Relaxed structures from a DFT study of the reaction H2(g) → H* + H* (dissociative adsorption; H goes to the N rest atom and H to the Ga adatom) at an adatom and the nearest rest atom (bare Ga and bare N) on clean GaN(000-1)-2×2 with Ga adatoms

They can include metastable forms and reference structures, such as a clean host or a free molecule. Learned potentials proposed many of the starting structures, and made any amorphous part.

A slab (Ga51H20N51), relaxed in r2SCAN+rVV10 with the first 45 atoms held:
122
Lattice="11.0051 0 0 -5.5026 9.5307 0 0 0 27.5" pbc="T T F"
H 0.884 0.057 6
H 2.359 0.795 6
H 7.762 2.325 6
H 6.386 3.234 6
H 7.861 3.972 6
H 2.26 5.502 6
H 0.884 6.411 6
H 2.359 7.149 6
H -3.243 8.679 6
N 1.834 0 6.337
N 7.337 3.177 6.337
N 1.834 6.354 6.337
H 7.337 0 6.707
H -0.917 1.588 6.707
H 4.586 1.588 6.707
H 1.834 3.177 6.707
H -0.917 4.765 6.707
H 4.585 4.765 6.707
H -3.668 6.354 6.707
H -0.917 7.942 6.707
H 4.585 7.942 6.707
Ga 1.834 0 8.277
Ga 7.337 0 8.277
Ga -0.917 1.588 8.277
Ga 4.586 1.588 8.277
Ga 1.834 3.177 8.277
Ga 7.337 3.177 8.277
Ga -0.917 4.765 8.277
Ga 4.585 4.765 8.277
Ga -3.668 6.354 8.277
Ga 1.834 6.354 8.277
Ga -0.917 7.942 8.277
Ga 4.585 7.942 8.277
N 3.668 0 8.915
N 9.171 0 8.915
N 0.917 1.588 8.915
N 6.42 1.588 8.915
N -1.834 3.177 8.915
N 3.668 3.177 8.915
N 0.917 4.765 8.915
N 6.42 4.765 8.915
N -1.834 6.354 8.915
N 3.668 6.354 8.915
N -4.585 7.942 8.915
N 0.917 7.942 8.915
Ga 9.168 0.005 10.854
Ga 0.919 1.586 10.854
Ga 6.428 1.59 10.867
Ga 3.666 3.182 10.854
Ga 9.165 3.171 10.867
Ga 0.925 4.767 10.867
Ga 6.421 4.763 10.854
Ga 3.663 6.348 10.866
Ga -1.837 6.358 10.854
Ga -4.578 7.944 10.867
Ga 0.919 7.94 10.854
Ga -1.84 9.525 10.866
N 1.829 0.01 11.522
N -0.905 1.589 11.516
N 4.587 1.586 11.468
N 1.827 3.166 11.515
N 7.331 3.187 11.522
N -0.917 4.764 11.469
N 4.598 4.766 11.515
N 7.33 6.343 11.516
N 1.828 6.364 11.521
N -0.905 7.943 11.517
N 4.586 7.941 11.469
N 1.828 9.52 11.517
Ga 4.586 1.588 13.391
Ga -0.917 4.765 13.393
Ga 4.585 7.942 13.392
Ga 1.821 0.023 13.475
Ga -0.89 1.588 13.47
Ga 1.821 3.154 13.469
Ga 7.323 3.199 13.475
Ga 4.612 4.765 13.469
Ga 7.323 6.33 13.47
Ga 1.821 6.376 13.474
Ga -0.89 7.942 13.471
Ga 1.821 9.507 13.471
N 3.671 0.002 14.035
N 6.417 1.588 14.035
N -1.833 3.178 14.033
N 3.67 3.174 14.027
N 0.914 4.765 14.032
N -1.833 6.352 14.032
N 3.67 6.356 14.032
N 6.417 7.942 14.033
N 3.67 9.529 14.032
N 0.917 1.589 14.269
N 6.419 4.766 14.269
N 0.917 7.942 14.272
Ga 3.729 3.073 15.946
Ga 3.731 0.106 15.955
Ga 6.296 1.588 15.955
Ga -1.773 3.283 15.953
Ga 0.797 4.762 15.952
Ga -1.773 6.248 15.952
Ga 3.731 6.456 15.953
Ga 6.297 7.942 15.953
Ga 3.73 9.424 15.952
Ga 0.919 1.591 16.357
Ga 6.417 4.765 16.357
Ga 0.919 7.94 16.359
N 4.584 1.592 16.65
N -0.916 4.765 16.645
N 4.585 7.941 16.645
N 7.397 0.103 16.721
N 9.969 1.588 16.719
N 7.396 3.073 16.721
N 1.895 3.281 16.721
N 4.465 4.764 16.722
N 1.896 6.247 16.726
N -3.609 6.457 16.72
N -1.036 7.942 16.721
N -3.608 9.427 16.721
Ga 8.256 1.587 17.657
Ga 2.754 4.759 17.654
Ga -2.751 7.941 17.658
H 3.595 3.384 19.708
H 3.243 3.834 20.191
